Crystal record: FrKMnF5 (Pmmm)

This crystal was modelled from FrRbMnF5 (Pmmm; itself a constructed crystal) by replacing Rb by K.

How was it computed?
We optimised the atoms and lattice with plane-wave HSE06, keeping the symmetry. For comparison we relaxed it with r2SCAN and r2SCAN+rVV10.

Computing times, on virtual CPUs of a shared AMD EPYC server
Method | k-points | One run
HSE06 | 2×2×2 | 49 s on 2 CPUs
r2SCAN | 4×4×4 | 52 s on 2 CPUs
r2SCAN+rVV10 | 4×4×4 | 36 s on 2 CPUs
One run is the wall time to compute the 16-atom cell from scratch, at fixed geometry with those k-points, plus any analysis of its bands, orbitals and charges, which differs between methods. Semilocal runs correct the energies, forces and stresses of HSE06 for a coarse k-mesh, and a single run's time leaves them out.

The formation energy's elemental references include antiferromagnetic fcc Mn. The HSE06 k-mesh is coarse, which can put its gap about 0.05 eV off. Bulk FrKMnF5 was computed with one antiparallel order, which can lower its symmetry. At its relaxed geometry under PBEsol, the parallel order ends about 90 meV per magnetic atom higher, and no other order was tried.

Where are the atoms?
The crystal is orthorhombic (Pmmm). Its 16-atom cell in fractional coordinates:
a, b, c = 7.179, 7.179, 7.911 Å; α, β, γ = 71.96°, 71.96°, 108.52°
F 0.25 0.25 0.5
F 0.7893 0.0163 0.6944
F 0.7107 0.4837 0.3056
F 0.5163 0.2893 0.6944
F 0.9837 0.2107 0.3056
F 0.75 0.75 0.5
F 0.2893 0.5163 0.6944
F 0.2107 0.9837 0.3056
F 0.0163 0.7893 0.6944
F 0.4837 0.7107 0.3056
Mn 0 0 0.5
Mn 0.5 0.5 0.5
K 0 0.5 0.5
K 0.5 0 0.5
Fr 0 0 0
Fr 0.5 0.5 0

What does the calculation predict?
Property | Method and value
Band gap (eV) | HSE06 gives 4.17, r2SCAN gives 1.67, r2SCAN+rVV10 gives 1.66
Formation energy (eV/atom) | HSE06 gives −2.870, r2SCAN gives −3.009, r2SCAN+rVV10 gives −3.042
Volume per atom (Å³) | HSE06 gives 20.49, r2SCAN gives 19.78, r2SCAN+rVV10 gives 19.14
Bulk modulus (GPa) | HSE06 gives 22, r2SCAN gives 25

In HSE06 the gap is nearly direct.

What is known of its stability?
At 0 K, PBEsol in a DFT program finds no imaginary vibration at the zone centre.